Relaxed point defects in LiNdTi2O6 (Pmc21)

Each is one defect in a periodic cell, named by the atoms that it adds and removes. Nearby atoms may have rearranged, and its site needn't be the most stable one. Unless it was free, the lattice is the bulk crystal's, which may come from another functional.

One Nd vacancy (Li8Nd7O48Ti16, charge -3), loosely relaxed in r2SCAN:
79
Lattice="0 10.6576 0 -7.6217 5.3288 -5.5391 -7.6217 5.3288 5.5391" pbc="T T T"
O -7.589 9.841 -4.824
O -7.625 15.192 -4.828
O -5.419 5.493 -3.579
O -9.865 10.846 -3.625
O -5.333 10.88 -3.56
O -9.911 16.2 -3.569
O -9.237 13.623 -3.153
O -9.227 8.291 -3.13
O -5.989 8.302 -3.15
O -5.989 13.618 -3.127
Li -7.592 9.557 -2.793
Li -7.586 14.865 -2.801
Nd -3.809 4.108 -2.409
Nd -3.808 9.371 -2.368
Ti -5.8 6.68 -2.269
Nd -11.431 9.44 -2.343
Nd -11.431 14.707 -2.332
Ti -9.395 6.726 -2.172
Ti -9.446 12.051 -2.165
Ti -5.845 12.062 -2.199
O -7.617 11.466 -2.074
O -11.433 12.364 -2.133
O -7.618 6.142 -2.037
O -11.432 17.763 -1.953
O -3.811 7.042 -1.917
O -3.812 12.444 -1.93
O -13.07 10.408 -0.922
O -9.797 10.411 -0.919
O -5.345 5.102 -0.824
O -2.276 5.103 -0.824
O -5.325 10.435 -0.811
O -2.297 10.437 -0.811
O -12.965 15.78 -0.826
O -9.898 15.78 -0.827
O -13.705 13.055 -0.466
O -9.157 13.058 -0.468
O -9.253 7.7 -0.355
O -6 7.691 -0.366
O -1.621 7.693 -0.369
O -13.611 18.354 -0.352
O -1.608 2.349 -0.343
O -6.013 13.004 -0.34
Li -7.634 6.458 0.001
Li -7.63 11.777 -0.034
Li -15.228 17.114 0
Nd -3.809 6.572 0.445
Nd -3.809 11.923 0.431
Nd -11.43 17.219 0.423
Ti -9.458 9.364 0.515
Ti -13.385 14.498 0.548
Ti -9.474 14.501 0.548
Ti -13.404 20.02 0.515
Ti -1.741 3.954 0.579
Ti -5.85 9.252 0.571
Ti -1.768 9.253 0.57
Ti -5.876 14.609 0.579
O -7.618 9.864 0.712
O -7.652 15.171 0.716
O -3.812 3.581 0.833
O -11.433 8.903 0.766
O -3.812 8.904 0.823
O -11.433 14.339 0.783
O -5.378 5.516 1.915
O -9.824 10.823 1.959
O -5.331 10.871 1.97
O -9.91 16.21 1.978
O -9.253 8.29 2.41
O -6.004 8.295 2.388
O -9.251 13.63 2.387
O -6.015 13.62 2.411
Li -7.654 9.536 2.74
Li -7.638 14.893 2.747
Ti -9.395 6.734 3.339
Ti -9.44 12.01 3.269
Ti -5.792 6.723 3.376
Ti -5.845 12.054 3.367
O -7.625 6.138 3.466
O -7.624 11.469 3.502
Li -7.612 6.45 5.505

One Nd vacancy (Li8Nd7O48Ti16, charge -2, atomic moments summing to 0.8 μB), loosely relaxed in r2SCAN:
79
Lattice="0 10.6576 0 -7.6217 5.3288 -5.5391 -7.6217 5.3288 5.5391" pbc="T T T"
Li -7.628 11.833 -5.531
O -7.636 9.871 -4.817
O -7.63 15.193 -4.82
O -5.429 5.486 -3.579
O -9.879 10.845 -3.62
O -5.306 10.839 -3.572
O -9.912 16.199 -3.547
O -5.983 8.299 -3.17
O -9.245 13.619 -3.158
O -5.968 13.603 -3.151
O -9.231 8.286 -3.139
Li -7.632 9.553 -2.759
Li -7.575 14.864 -2.799
Nd -3.81 4.09 -2.417
Ti -5.803 6.675 -2.271
Nd -3.81 9.386 -2.34
Nd -11.431 9.457 -2.319
Nd -11.431 14.696 -2.315
Ti -9.399 6.746 -2.173
Ti -9.445 12.049 -2.168
Ti -5.835 12.049 -2.214
O -7.606 11.468 -2.097
O -11.432 12.362 -2.097
O -7.623 6.14 -2.021
O -3.81 7.043 -1.933
O -3.81 12.421 -1.946
O -11.433 17.763 -1.934
O -13.1 10.414 -0.932
O -9.768 10.418 -0.93
O -5.329 5.104 -0.832
O -2.291 5.104 -0.832
O -5.329 10.443 -0.807
O -2.292 10.443 -0.807
O -12.924 15.75 -0.761
O -9.938 15.753 -0.764
O -13.769 13.062 -0.46
O -9.093 13.067 -0.465
O -1.63 2.358 -0.36
O -9.255 7.702 -0.362
O -5.987 7.699 -0.371
O -1.634 7.7 -0.373
O -5.991 13.014 -0.357
O -13.61 18.356 -0.359
Li -7.613 6.505 0.008
Li -7.586 11.757 -0.04
Nd -3.81 11.896 0.437
Nd -11.432 17.275 0.448
Nd -3.81 6.589 0.451
Ti -9.444 9.377 0.507
Ti -13.418 20.032 0.507
Ti -1.802 3.95 0.563
Ti -5.845 9.25 0.581
Ti -1.773 9.25 0.581
Ti -13.528 14.512 0.556
Ti -9.333 14.515 0.554
Ti -5.816 14.607 0.563
O -11.433 8.944 0.737
O -7.611 9.865 0.719
O -11.431 14.254 0.688
O -7.604 15.202 0.722
O -3.811 3.57 0.842
O -3.811 8.92 0.823
O -5.364 5.516 1.92
O -9.814 10.816 1.96
O -5.331 10.869 1.994
O -9.936 16.167 1.966
O -9.275 8.273 2.385
O -5.997 8.292 2.384
O -9.256 13.627 2.366
O -6.011 13.616 2.402
Li -7.665 9.535 2.739
Li -7.608 14.883 2.779
Ti -9.405 6.721 3.325
Ti -9.435 12.004 3.268
O -7.636 6.141 3.442
Ti -5.793 6.721 3.371
Ti -5.839 12.076 3.366
O -7.619 11.469 3.518
Li -7.655 6.426 5.498

One Nd vacancy (Li8Nd7O48Ti16, charge -4, atomic moments summing to 0.9 μB), loosely relaxed in r2SCAN:
79
Lattice="0 10.6576 0 -7.6217 5.3288 -5.5391 -7.6217 5.3288 5.5391" pbc="T T T"
O -7.594 9.851 -4.83
O -7.626 15.195 -4.828
O -5.41 5.482 -3.585
O -9.872 10.849 -3.622
O -5.331 10.886 -3.562
O -9.919 16.197 -3.577
O -9.234 13.629 -3.152
O -9.229 8.296 -3.132
O -5.984 8.304 -3.147
O -5.993 13.62 -3.124
Li -7.594 9.556 -2.805
Li -7.582 14.87 -2.805
Nd -3.807 4.1 -2.388
Nd -11.432 9.428 -2.353
Nd -3.81 9.365 -2.376
Ti -5.792 6.67 -2.256
Nd -11.43 14.718 -2.314
Ti -9.405 6.712 -2.16
Ti -5.847 12.06 -2.193
O -7.621 6.157 -2.057
O -7.614 11.461 -2.081
Ti -9.451 12.051 -2.146
O -11.432 12.369 -2.128
O -11.432 17.784 -1.955
O -3.811 7.054 -1.917
O -3.811 12.446 -1.93
O -13.067 10.407 -0.926
O -9.799 10.41 -0.924
O -5.343 5.114 -0.835
O -2.276 5.115 -0.834
O -5.318 10.436 -0.815
O -2.303 10.437 -0.815
O -12.969 15.803 -0.848
O -9.895 15.804 -0.847
O -13.709 13.043 -0.466
O -9.153 13.045 -0.468
O -6.005 7.69 -0.357
O -1.617 7.692 -0.36
O -1.606 2.339 -0.344
O -9.247 7.701 -0.347
O -6.014 12.995 -0.342
O -13.617 18.356 -0.344
Li -7.634 6.451 -0.014
Li -7.627 11.773 -0.039
Nd -3.81 6.562 0.442
Nd -3.809 11.923 0.431
Nd -11.432 17.205 0.412
Ti -9.459 9.365 0.524
Ti -13.403 20.02 0.523
Ti -1.741 3.946 0.598
Ti -5.844 9.247 0.584
Ti -1.774 9.248 0.583
Ti -13.39 14.494 0.57
Ti -9.471 14.495 0.571
Ti -5.878 14.603 0.599
O -7.616 9.867 0.711
O -7.647 15.181 0.709
O -3.811 3.587 0.817
O -11.433 8.899 0.767
O -3.811 8.893 0.83
O -11.432 14.363 0.76
O -5.371 5.52 1.918
O -9.833 10.812 1.952
O -5.323 10.867 1.962
O -9.911 16.215 1.977
O -9.247 8.291 2.413
O -6.007 8.3 2.39
O -9.256 13.633 2.391
O -6.012 13.625 2.408
Li -7.657 9.542 2.735
Li -7.64 14.888 2.734
Ti -9.394 6.732 3.346
Ti -9.448 11.998 3.283
Ti -5.788 6.722 3.393
Ti -5.835 12.04 3.379
O -7.629 6.133 3.459
O -7.621 11.488 3.481
Li -7.614 6.446 5.5
Li -7.607 11.779 5.524

One Ti vacancy (Li8Nd8O48Ti15, charge -4), loosely relaxed in r2SCAN:
79
Lattice="0 10.6576 0 -7.6217 5.3288 -5.5391 -7.6217 5.3288 5.5391" pbc="T T T"
Li -7.627 6.491 -5.479
O -7.673 9.923 -4.876
O -7.656 15.198 -4.886
O -5.292 5.38 -3.8
O -9.947 10.899 -3.591
O -5.327 10.984 -3.596
O -9.945 16.172 -3.628
O -6.003 8.529 -3.255
O -9.218 8.327 -3.161
O -9.229 13.631 -3.129
O -6.053 13.639 -3.1
Li -7.556 14.911 -2.832
Li -7.612 9.454 -2.749
Nd -3.909 4.209 -2.385
Nd -3.942 9.284 -2.356
Nd -11.415 9.361 -2.329
Nd -11.454 14.767 -2.331
O -7.719 6.004 -2.205
Ti -9.293 6.676 -2.2
Ti -9.423 12.059 -2.21
Ti -5.842 12.068 -2.196
O -7.642 11.45 -2.05
O -3.643 7.032 -1.986
O -11.459 17.717 -1.995
O -11.439 12.447 -1.932
O -3.827 12.5 -1.914
O -12.962 10.445 -0.889
O -2.321 5.065 -0.811
O -2.339 10.419 -0.843
O -9.917 10.486 -0.82
O -5.337 10.46 -0.826
O -12.943 15.804 -0.83
O -9.904 15.787 -0.816
O -5.345 4.999 -0.697
Li -6.849 6.196 -0.629
O -9.272 7.751 -0.46
O -13.651 12.984 -0.367
O -9.233 13.043 -0.361
O -13.601 18.325 -0.353
O -1.615 2.332 -0.347
O -1.599 7.679 -0.34
O -6.047 12.955 -0.296
O -5.935 7.741 -0.222
Li -7.663 11.76 -0.016
Li -15.238 17.144 -0.001
Nd -3.869 6.589 0.334
Nd -3.824 11.889 0.443
Nd -11.441 17.239 0.38
Ti -9.423 9.25 0.546
Nd -11.484 11.943 0.452
Ti -1.79 3.916 0.587
Ti -5.856 9.276 0.599
Ti -1.819 9.277 0.563
Ti -5.85 14.523 0.642
Ti -13.529 14.552 0.646
Ti -9.395 14.62 0.57
Ti -13.464 20.029 0.573
O -7.642 9.877 0.716
O -7.622 15.168 0.748
O -11.388 8.867 0.757
O -3.801 8.91 0.838
O -11.421 14.267 0.79
O -3.817 3.526 0.886
O -9.868 10.873 1.912
O -5.332 5.558 1.975
O -5.364 10.874 1.961
O -9.957 16.197 1.982
O -9.258 8.296 2.395
O -9.214 13.654 2.399
O -6.026 8.337 2.47
O -6.022 13.646 2.475
Li -7.656 9.567 2.758
Li -7.632 14.884 2.78
Ti -9.454 6.734 3.336
Ti -5.866 6.73 3.342
Ti -9.415 12.073 3.318
Ti -5.842 12.034 3.423
O -7.655 6.136 3.495
O -7.621 11.425 3.529

One Ti vacancy (Li8Nd8O48Ti15, charge -3, atomic moments summing to 0.8 μB), loosely relaxed in r2SCAN:
79
Lattice="0 10.6576 0 -7.6217 5.3288 -5.5391 -7.6217 5.3288 5.5391" pbc="T T T"
Li -7.657 6.46 -5.488
O -7.674 9.911 -4.918
O -7.641 15.178 -4.879
O -5.297 5.368 -3.792
O -5.368 10.838 -3.563
O -9.938 10.905 -3.594
O -9.932 16.177 -3.627
O -9.23 8.325 -3.18
O -6.048 8.748 -3.126
O -9.224 13.636 -3.124
O -6.03 13.573 -3.121
Li -7.736 9.568 -2.761
Li -7.542 14.917 -2.834
Nd -3.901 4.175 -2.396
Nd -11.43 14.773 -2.357
Nd -3.834 9.322 -2.316
Nd -11.401 9.355 -2.329
O -7.701 6.029 -2.21
Ti -9.286 6.679 -2.196
Ti -9.443 12.067 -2.205
Ti -5.864 12.058 -2.134
O -3.65 7.048 -2.019
O -7.65 11.457 -2.034
O -11.472 17.706 -1.976
O -11.445 12.45 -1.918
O -3.831 12.456 -1.943
O -12.959 10.451 -0.891
O -2.328 5.071 -0.828
O -2.296 10.432 -0.83
O -9.908 10.479 -0.826
O -5.318 10.456 -0.81
O -12.949 15.773 -0.825
O -9.917 15.786 -0.809
O -5.349 4.993 -0.717
Li -6.877 6.186 -0.597
O -9.284 7.743 -0.461
O -1.627 2.339 -0.369
O -1.608 7.68 -0.351
O -9.242 13.042 -0.361
O -13.597 18.306 -0.354
O -6.051 12.946 -0.318
O -13.67 12.982 -0.276
O -5.938 7.728 -0.2
Li -7.692 11.76 0.014
Nd -3.868 6.592 0.309
Nd -3.813 11.881 0.443
Nd -11.447 17.242 0.407
Ti -9.414 9.247 0.541
Nd -11.458 11.922 0.461
Ti -13.523 14.611 0.534
Ti -1.809 3.916 0.563
Ti -5.85 9.273 0.604
Ti -1.802 9.267 0.573
Ti -5.849 14.534 0.622
Ti -9.398 14.618 0.569
Ti -13.447 20.024 0.565
O -11.391 8.863 0.749
O -7.639 9.87 0.717
O -7.618 15.168 0.729
O -3.792 8.909 0.831
O -11.443 14.24 0.815
O -3.821 3.527 0.875
O -9.86 10.86 1.91
O -5.332 5.56 1.964
O -5.361 10.879 1.968
O -9.936 16.19 1.972
O -9.257 8.291 2.386
O -9.194 13.646 2.39
O -6.012 8.34 2.502
O -6.024 13.658 2.464
Li -7.653 9.565 2.762
Li -7.635 14.888 2.774
Ti -9.437 6.736 3.328
Ti -5.846 6.71 3.329
Ti -9.411 12.063 3.307
Ti -5.847 12.068 3.4
O -7.64 6.141 3.498
O -7.615 11.428 3.526
Li -7.629 11.83 5.526

One interstitial O atom (Li8Nd8O49Ti16, charge -2), loosely relaxed in r2SCAN:
81
Lattice="0 10.6576 0 -7.6217 5.3288 -5.5391 -7.6217 5.3288 5.5391" pbc="T T T"
Li -7.618 6.556 -5.383
O -7.619 9.869 -4.809
O -7.62 15.112 -4.84
O -5.33 5.503 -3.615
O -9.949 10.944 -3.628
O -5.291 10.943 -3.627
O -9.91 16.162 -3.617
O -7.619 6.936 -3.537
O -9.41 8.476 -3.122
O -5.829 8.476 -3.122
O -9.255 13.634 -3.14
O -5.984 13.635 -3.138
Li -7.622 9.463 -2.818
Li -7.619 14.737 -2.711
Nd -3.794 4.108 -2.362
Ti -9.108 6.692 -2.377
Ti -6.128 6.694 -2.375
Nd -11.461 9.376 -2.362
Nd -3.779 9.371 -2.361
Nd -11.442 14.767 -2.36
Ti -9.418 12.045 -2.229
Ti -5.82 12.044 -2.228
O -7.62 11.463 -2.093
O -3.749 7.046 -2.028
O -11.491 17.706 -2.028
O -11.439 12.437 -1.938
O -3.803 12.435 -1.939
O -7.618 5.781 -1.599
O -5.32 5.09 -0.832
O -2.278 5.126 -0.823
O -12.966 10.466 -0.81
O -9.911 10.468 -0.846
O -5.329 10.468 -0.847
O -2.273 10.466 -0.81
O -9.918 15.749 -0.831
O -12.96 15.783 -0.823
O -9.204 7.724 -0.464
O -6.034 7.723 -0.462
O -1.651 2.398 -0.38
O -1.632 7.696 -0.382
O -9.213 13.014 -0.376
O -6.026 13.014 -0.373
O -13.588 13.054 -0.378
O -13.608 18.352 -0.379
Li -7.619 11.791 -0.033
Li -7.62 6.471 0.153
Nd -3.851 6.587 0.328
Nd -11.389 17.243 0.327
Nd -11.419 11.93 0.435
Nd -3.82 11.929 0.433
Ti -9.396 9.264 0.508
Ti -5.841 9.264 0.508
Ti -9.39 14.6 0.535
Ti -5.848 14.601 0.536
Ti -1.786 3.944 0.601
Ti -1.78 9.268 0.558
Ti -13.453 14.601 0.6
Ti -13.457 19.925 0.558
O -7.619 9.866 0.671
O -3.849 3.6 0.79
O -11.406 8.908 0.778
O -3.834 8.91 0.78
O -11.389 14.258 0.791
O -7.619 15.181 0.793
O -5.35 5.569 1.945
O -9.856 10.855 1.914
O -5.383 10.855 1.915
O -9.889 16.227 1.944
O -9.221 8.286 2.361
O -6.016 8.288 2.363
O -9.225 13.632 2.395
O -6.012 13.633 2.397
Li -7.618 9.569 2.719
Li -7.619 14.851 2.767
Ti -9.398 6.736 3.335
Ti -5.839 6.736 3.335
Ti -9.411 12.051 3.315
Ti -5.826 12.051 3.316
O -7.62 6.148 3.5
O -7.62 11.448 3.498
Li -7.619 11.767 5.5

One interstitial O atom (Li8Nd8O49Ti16, charge -1, atomic moments summing to 0.9 μB), loosely relaxed in r2SCAN:
81
Lattice="0 10.6576 0 -7.6217 5.3288 -5.5391 -7.6217 5.3288 5.5391" pbc="T T T"
Li -7.618 6.52 -5.347
O -7.62 9.859 -4.803
O -7.619 15.119 -4.835
O -5.313 5.521 -3.606
O -9.931 10.918 -3.622
O -5.309 10.918 -3.622
O -9.926 16.179 -3.606
O -7.62 6.856 -3.374
O -9.269 13.625 -3.16
O -5.969 13.626 -3.158
O -9.402 8.424 -3.136
O -5.839 8.424 -3.135
Li -7.62 9.511 -2.79
Li -7.619 14.67 -2.758
Nd -3.79 4.094 -2.365
Nd -11.457 9.393 -2.367
Nd -3.781 9.392 -2.367
Nd -11.446 14.751 -2.365
Ti -9.248 6.701 -2.29
Ti -5.991 6.701 -2.289
Ti -9.416 12.046 -2.228
Ti -5.82 12.047 -2.228
O -7.62 11.473 -2.086
O -3.787 7.057 -2.014
O -11.452 17.714 -2.014
O -11.438 12.422 -1.947
O -3.804 12.422 -1.948
O -7.619 5.678 -1.758
O -5.326 5.135 -0.841
O -2.267 5.135 -0.83
O -12.962 10.471 -0.811
O -9.898 10.464 -0.843
O -5.341 10.464 -0.842
O -2.277 10.472 -0.811
O -12.971 15.793 -0.83
O -9.914 15.793 -0.84
O -9.188 7.707 -0.453
O -6.051 7.705 -0.451
O -1.638 2.391 -0.37
O -1.642 7.709 -0.399
O -13.601 13.048 -0.368
O -9.222 13.036 -0.393
O -6.017 13.034 -0.39
O -13.597 18.364 -0.397
Li -7.619 11.802 -0.028
Li -7.619 6.465 0.107
Nd -3.832 6.594 0.364
Nd -11.415 11.941 0.43
Nd -3.822 11.942 0.43
Nd -11.406 17.252 0.364
Ti -9.395 9.268 0.52
Ti -5.842 9.268 0.52
Ti -9.393 14.613 0.531
Ti -5.846 14.613 0.532
Ti -1.788 3.952 0.583
Ti -1.786 9.276 0.554
Ti -13.451 14.61 0.583
Ti -13.451 19.933 0.554
O -7.619 9.865 0.685
O -3.848 3.625 0.765
O -11.399 8.913 0.774
O -3.841 8.913 0.774
O -11.392 14.282 0.766
O -7.62 15.207 0.754
O -5.354 5.564 1.943
O -9.863 10.861 1.919
O -5.376 10.86 1.92
O -9.886 16.222 1.942
O -9.228 8.29 2.368
O -6.01 8.291 2.37
O -9.238 13.63 2.374
O -6 13.631 2.376
Li -7.618 9.564 2.736
Li -7.619 14.854 2.758
Ti -9.391 6.733 3.336
Ti -5.846 6.733 3.336
Ti -9.409 12.055 3.311
Ti -5.828 12.055 3.312
O -7.62 6.139 3.496
O -7.619 11.469 3.488
Li -7.619 11.779 5.504

One interstitial Nd atom (Li8Nd9O48Ti16, charge +3), loosely relaxed in r2SCAN:
81
Lattice="0 10.6576 0 -7.6217 5.3288 -5.5391 -7.6217 5.3288 5.5391" pbc="T T T"
Li -7.622 11.777 -5.506
Nd -7.619 6.75 -4.775
O -7.619 9.832 -4.846
O -7.621 15.068 -4.814
O -5.399 5.602 -3.62
O -9.907 10.877 -3.586
O -5.327 10.874 -3.581
O -9.845 16.256 -3.615
O -9.169 8.244 -3.229
O -6.077 8.245 -3.228
O -9.277 13.642 -3.117
O -5.959 13.638 -3.124
Li -7.619 9.549 -2.722
Li -7.614 14.764 -2.644
Nd -3.816 4.104 -2.338
Nd -11.506 9.471 -2.31
Nd -3.729 9.472 -2.306
Nd -11.429 14.761 -2.332
O -7.62 6.185 -2.175
Ti -9.392 12.072 -2.173
Ti -5.843 12.073 -2.174
Ti -9.446 6.771 -2.126
Ti -5.789 6.773 -2.128
O -7.619 11.488 -2.056
O -3.818 7.134 -1.974
O -11.448 12.403 -1.996
O -3.793 12.407 -1.99
O -11.42 17.793 -1.966
O -5.346 5.179 -0.828
O -2.301 5.233 -0.816
O -13.011 10.524 -0.759
O -9.908 10.493 -0.824
O -5.328 10.494 -0.819
O -2.228 10.522 -0.755
O -9.895 15.835 -0.824
O -12.935 15.894 -0.807
O -1.754 2.513 -0.384
O -9.226 7.748 -0.387
O -6.012 7.748 -0.386
O -1.583 7.778 -0.408
O -9.259 13.054 -0.387
O -5.981 13.054 -0.392
O -13.483 13.172 -0.384
O -13.662 18.438 -0.417
Li -7.615 6.517 -0.06
Li -7.616 11.86 0.043
Nd -11.412 11.994 0.431
Nd -3.827 11.995 0.436
Nd -3.865 6.636 0.457
Nd -11.369 17.294 0.466
Ti -1.848 4.127 0.598
Ti -9.38 9.339 0.562
Ti -5.856 9.339 0.565
Ti -1.865 9.277 0.63
Ti -9.39 14.622 0.553
Ti -5.847 14.622 0.55
Ti -13.385 14.783 0.602
O -7.619 15.241 0.56
Ti -13.38 19.934 0.618
O -7.619 9.928 0.718
O -3.856 3.696 0.841
O -11.429 8.958 0.804
O -3.812 8.954 0.811
O -11.382 14.348 0.848
O -9.904 10.901 1.939
O -5.333 10.897 1.942
O -5.498 5.591 1.971
O -9.74 16.25 1.975
O -9.249 8.366 2.39
O -5.992 8.363 2.391
O -9.18 13.677 2.425
O -6.039 13.667 2.405
Li -7.623 15.606 2.371
Li -7.618 9.565 2.798
Ti -9.414 12.069 3.307
Ti -5.821 12.072 3.307
Ti -9.418 6.83 3.363
Ti -5.821 6.826 3.36
O -7.619 11.534 3.503
O -7.621 6.302 3.697
Li -7.649 13.97 4.194

One interstitial Ti atom (Li8Nd8O48Ti17, charge +4), loosely relaxed in r2SCAN:
81
Lattice="0 10.6576 0 -7.6217 5.3288 -5.5391 -7.6217 5.3288 5.5391" pbc="T T T"
O -7.607 9.886 -4.946
O -7.606 15.212 -4.876
O -5.393 5.586 -3.619
O -9.692 10.818 -3.634
O -5.518 10.818 -3.635
O -9.821 16.243 -3.621
O -9.217 13.621 -3.217
O -5.997 13.622 -3.213
Ti -7.613 9.76 -3.114
O -8.975 8.436 -2.98
O -6.263 8.446 -2.941
Li -7.604 14.88 -2.819
Nd -3.825 4.066 -2.423
Nd -11.388 9.437 -2.354
Nd -3.827 9.43 -2.355
Nd -11.388 14.726 -2.427
Ti -9.421 6.626 -2.157
Ti -9.439 12.122 -2.215
Ti -5.772 12.122 -2.218
Ti -5.79 6.613 -2.146
O -7.605 11.349 -2.054
O -11.363 12.362 -2.076
O -3.85 12.359 -2.075
O -3.837 7.11 -2.02
O -11.375 17.768 -2.017
O -7.607 6.198 -1.94
Li -7.597 8.278 -1.01
O -2.283 5.146 -0.918
O -5.309 5.155 -0.861
O -12.964 10.477 -0.89
O -2.248 10.475 -0.893
O -12.927 15.805 -0.92
O -9.906 15.813 -0.858
O -9.876 10.48 -0.83
O -5.338 10.477 -0.828
O -1.61 7.712 -0.465
O -9.251 13.066 -0.452
O -13.601 18.368 -0.464
O -1.635 2.365 -0.438
O -13.581 13.024 -0.43
O -5.965 13.063 -0.45
O -9.252 7.716 -0.346
O -5.96 7.706 -0.328
Li -15.225 11.814 -0.009
Li -7.606 11.757 0.017
Li -7.59 6.342 0.239
Ti -1.902 3.956 0.383
Nd -3.775 6.638 0.406
Nd -11.424 11.902 0.381
Nd -3.79 11.899 0.378
Ti -13.313 14.622 0.383
Nd -11.437 17.3 0.409
Ti -1.738 9.284 0.476
Ti -13.47 19.941 0.477
Ti -9.441 9.323 0.593
Ti -5.766 9.319 0.598
O -7.605 9.758 0.581
Ti -9.378 14.61 0.558
Ti -5.838 14.602 0.562
O -7.607 15.149 0.686
O -3.731 3.594 0.782
O -11.464 8.973 0.751
O -3.75 8.973 0.75
O -11.486 14.252 0.784
O -5.315 5.535 1.877
O -9.889 10.869 1.902
O -5.324 10.872 1.903
O -9.9 16.189 1.876
O -9.265 13.631 2.307
O -5.947 13.635 2.31
O -9.282 8.303 2.375
O -5.933 8.309 2.386
Li -7.607 9.492 2.771
Li -7.608 14.815 2.8
Ti -9.373 6.698 3.267
Ti -5.835 6.701 3.27
Ti -9.383 12.077 3.267
Ti -5.831 12.074 3.268
O -7.606 6.135 3.387
O -7.606 11.491 3.414
Li -7.608 11.91 5.452

One interstitial Ti atom (Li8Nd8O48Ti17, charge +3, atomic moments summing to 0.9 μB), loosely relaxed in r2SCAN:
81
Lattice="0 10.6576 0 -7.6217 5.3288 -5.5391 -7.6217 5.3288 5.5391" pbc="T T T"
O -7.603 9.913 -5.066
O -7.606 15.207 -4.873
O -5.377 5.57 -3.629
O -9.674 10.823 -3.627
O -5.54 10.822 -3.629
O -9.837 16.227 -3.631
Ti -7.61 9.799 -3.161
O -9.213 13.626 -3.203
O -6 13.627 -3.2
O -8.988 8.389 -3.001
O -6.237 8.393 -2.992
Li -7.605 14.875 -2.816
Nd -3.822 4.067 -2.402
Nd -11.377 9.422 -2.363
Nd -3.836 9.424 -2.362
Nd -11.386 14.725 -2.405
Ti -9.413 6.646 -2.185
Ti -5.8 6.645 -2.184
Ti -9.426 12.121 -2.209
Ti -5.787 12.12 -2.21
O -11.369 12.363 -2.062
O -3.847 12.361 -2.063
O -7.608 6.184 -1.959
O -3.844 7.108 -2.021
O -7.607 11.4 -2.033
O -11.373 17.764 -2.021
Li -7.604 8.296 -1.059
O -5.323 5.154 -0.855
O -2.297 5.158 -0.916
O -12.952 10.466 -0.886
O -2.26 10.467 -0.886
O -12.915 15.813 -0.919
O -9.892 15.811 -0.854
O -9.883 10.473 -0.826
O -5.333 10.473 -0.826
O -1.612 7.712 -0.455
O -13.601 18.367 -0.453
O -1.628 2.354 -0.428
O -13.585 13.011 -0.424
O -9.25 13.06 -0.433
O -5.964 13.058 -0.433
O -9.237 7.712 -0.344
O -5.98 7.708 -0.338
Li -15.227 11.81 -0.004
Li -7.606 11.767 0.018
Li -7.594 6.338 0.199
Ti -1.849 3.959 0.412
Nd -3.777 6.628 0.396
Nd -11.424 11.921 0.382
Nd -3.787 11.923 0.381
Ti -13.361 14.618 0.406
Nd -11.433 17.286 0.396
Ti -1.746 9.285 0.488
Ti -13.464 19.94 0.488
Ti -9.44 9.313 0.596
Ti -5.771 9.312 0.596
O -7.607 9.771 0.588
Ti -9.383 14.609 0.56
Ti -5.827 14.607 0.56
O -7.606 15.153 0.706
O -3.742 3.617 0.776
O -11.455 8.955 0.765
O -3.76 8.957 0.763
O -11.476 14.274 0.779
O -5.31 5.54 1.89
O -9.895 10.869 1.903
O -5.32 10.869 1.902
O -9.904 16.196 1.89
O -9.272 13.632 2.323
O -5.941 13.633 2.324
O -9.268 8.308 2.388
O -5.944 8.31 2.391
Li -7.606 9.493 2.786
Li -7.607 14.808 2.794
Ti -9.375 6.705 3.283
Ti -5.836 6.705 3.283
Ti -9.39 12.064 3.279
Ti -5.822 12.065 3.278
O -7.606 6.127 3.398
O -7.606 11.496 3.403
Li -7.608 11.907 5.426

O in place of one Li atom (Li7Nd8O49Ti16, charge +1), loosely relaxed in r2SCAN:
80
Lattice="0 10.6576 0 -7.6217 5.3288 -5.5391 -7.6217 5.3288 5.5391" pbc="T T T"
O -7.59 9.874 -4.826
O -7.634 14.969 -4.8
O -5.365 5.518 -3.628
O -9.912 10.847 -3.635
O -5.274 10.871 -3.584
O -9.899 16.16 -3.615
O -9.237 8.297 -3.171
O -5.975 8.286 -3.189
O -5.951 13.593 -3.158
O -9.278 13.592 -3.148
Li -7.629 14.82 -2.789
Li -7.552 9.446 -2.715
Nd -3.833 4.118 -2.379
Nd -11.451 14.716 -2.352
Ti -9.395 6.712 -2.253
Ti -5.87 6.706 -2.256
Nd -3.813 9.327 -2.334
Nd -11.475 9.378 -2.345
Ti -5.857 12.034 -2.216
Ti -9.376 12.066 -2.184
O -7.629 6.103 -2.067
O -7.62 11.426 -2.105
O -3.828 6.998 -2.002
O -11.42 12.353 -2.039
O -11.409 17.706 -2.028
O -3.775 12.443 -1.936
O -9.9 10.453 -0.857
O -5.382 5.119 -0.832
O -2.282 5.1 -0.809
O -12.981 10.489 -0.835
O -5.345 10.461 -0.837
O -2.326 10.455 -0.85
O -12.928 15.844 -0.816
O -9.882 15.767 -0.84
O -13.327 13.185 -0.497
O -1.605 2.349 -0.381
O -9.248 7.692 -0.42
O -6.003 7.706 -0.439
O -1.698 7.689 -0.411
O -9.244 13.005 -0.417
O -6.01 13.008 -0.404
O -13.567 18.378 -0.429
O -0.41 1.528 -0.2
Li -7.614 6.431 -0.043
Li -7.6 11.776 0.035
Li -15.212 17.244 0.004
Nd -3.873 6.611 0.408
Nd -11.416 11.919 0.427
Nd -11.416 17.282 0.374
Ti -9.405 9.266 0.522
Ti -5.854 9.259 0.54
Ti -1.801 9.292 0.535
Nd -3.846 11.91 0.469
Ti -9.398 14.596 0.533
Ti -5.834 14.579 0.537
Ti -13.469 19.957 0.542
Ti -13.388 14.634 0.56
Ti -1.75 4.132 0.69
O -7.628 9.856 0.699
O -7.625 15.155 0.741
O -3.822 3.593 0.789
O -11.414 8.944 0.768
O -3.845 8.922 0.793
O -11.372 14.276 0.836
O -9.873 10.848 1.938
O -5.371 10.828 1.947
O -9.844 16.19 1.933
O -5.444 5.532 1.984
O -6.017 8.252 2.345
O -9.274 8.268 2.353
O -9.245 13.586 2.376
O -5.987 13.572 2.358
Li -7.639 9.511 2.747
Li -7.6 14.584 2.72
Ti -9.576 6.722 3.268
Ti -9.398 12.028 3.334
Ti -5.843 12.018 3.338
Ti -5.734 6.763 3.375
O -7.621 11.446 3.514
O -7.696 6.463 3.96
